Relaxed surfaces of InRu2O6 (P-3m1)

Miller indices refer to the conventional cell with roughly a = 8.9 Å, c = 5.0 Å. A slab's termination, or an adsorbate's site, needn't be the most stable one. Unless it was free, the lattice is the bulk crystal's, which may come from another functional.

A (0001) slab (12 In, 72 O and 24 Ru atoms), relaxed in r2SCAN:
108
Lattice="8.7522 0 0 -4.3761 7.5796 0 0 0 34.2373" pbc="T T F"
In 0 5.053 7.1
O -1.619 4.118 8.432
O 1.619 4.119 8.432
O 0 6.923 8.432
O 0 1.915 8.804
O -2.718 6.622 8.804
O 2.718 6.623 8.804
O 2.909 1.679 8.852
O 5.844 1.679 8.852
O 4.376 4.221 8.852
Ru 3.128 0.024 9.745
Ru 5.624 0.024 9.745
Ru 1.585 2.697 9.745
Ru 7.168 2.697 9.745
Ru 2.832 4.859 9.745
Ru 5.919 4.858 9.745
In 0 0 9.774
O 1.65 0.953 10.729
O 7.102 0.953 10.729
O 0 3.384 10.74
O 4.376 5.675 10.729
O -1.445 5.887 10.74
O 1.445 5.887 10.74
O 4.376 0.74 11.065
O 2.829 3.42 11.065
O 5.923 3.419 11.065
In 0 5.053 12.096
In 4.376 2.527 12.288
O -1.514 4.179 13.389
O 1.514 4.179 13.389
O 0 6.801 13.389
O 2.927 1.69 13.66
O 5.825 1.69 13.66
O 0 1.929 13.723
O 4.376 4.2 13.66
O -2.706 6.615 13.723
O 2.706 6.615 13.723
In 0 0 14.648
Ru 3.135 -0.001 14.665
Ru 5.617 0 14.665
Ru -1.567 2.715 14.665
Ru 1.567 2.715 14.665
Ru -2.808 4.865 14.665
Ru 2.808 4.865 14.665
O 1.665 0.961 15.599
O 7.087 0.961 15.599
O 4.376 5.657 15.599
O 0 3.373 15.676
O -1.455 5.893 15.676
O 1.455 5.893 15.676
O 4.376 0.77 15.95
O 2.855 3.405 15.95
O 5.897 3.405 15.95
In 0 5.053 17.027
In 4.376 2.527 17.21
O -1.521 4.175 18.288
O 1.521 4.175 18.288
O 0 6.81 18.288
O 2.921 1.686 18.561
O 5.831 1.686 18.561
O 0 1.922 18.638
O 4.376 4.207 18.561
O -2.711 6.618 18.638
O 2.711 6.618 18.638
In 0 0 19.589
Ru 3.135 0 19.573
Ru 5.617 0.001 19.573
Ru -1.568 2.715 19.573
Ru 1.568 2.715 19.573
Ru -2.809 4.864 19.573
Ru 2.809 4.864 19.573
O 1.67 0.964 20.514
O 7.082 0.964 20.514
O 4.376 5.651 20.514
O 0 3.38 20.577
O -1.449 5.89 20.577
O 1.449 5.89 20.577
O 4.376 0.779 20.848
O 2.862 3.401 20.848
O 5.89 3.4 20.848
In 0 5.053 21.949
In 4.376 2.527 22.142
O -1.547 4.16 23.172
O 1.547 4.16 23.172
O 0 6.839 23.172
O 2.931 1.692 23.497
O 5.821 1.692 23.497
O 0 1.905 23.508
O 4.376 4.195 23.497
O -2.726 6.627 23.508
O 2.726 6.627 23.508
In 0 0 24.463
Ru -1.543 2.722 24.492
Ru 1.544 2.721 24.492
Ru -2.791 4.882 24.492
Ru 2.791 4.882 24.492
Ru -1.247 7.555 24.492
Ru 1.248 7.556 24.492
O 1.658 0.957 25.433
O 7.094 0.958 25.433
O 0 3.359 25.385
O 4.376 5.665 25.433
O -1.467 5.9 25.385
O 1.467 5.9 25.385
O 4.376 0.657 25.805
O 2.757 3.461 25.805
O 5.995 3.462 25.805
In 4.376 2.527 27.138
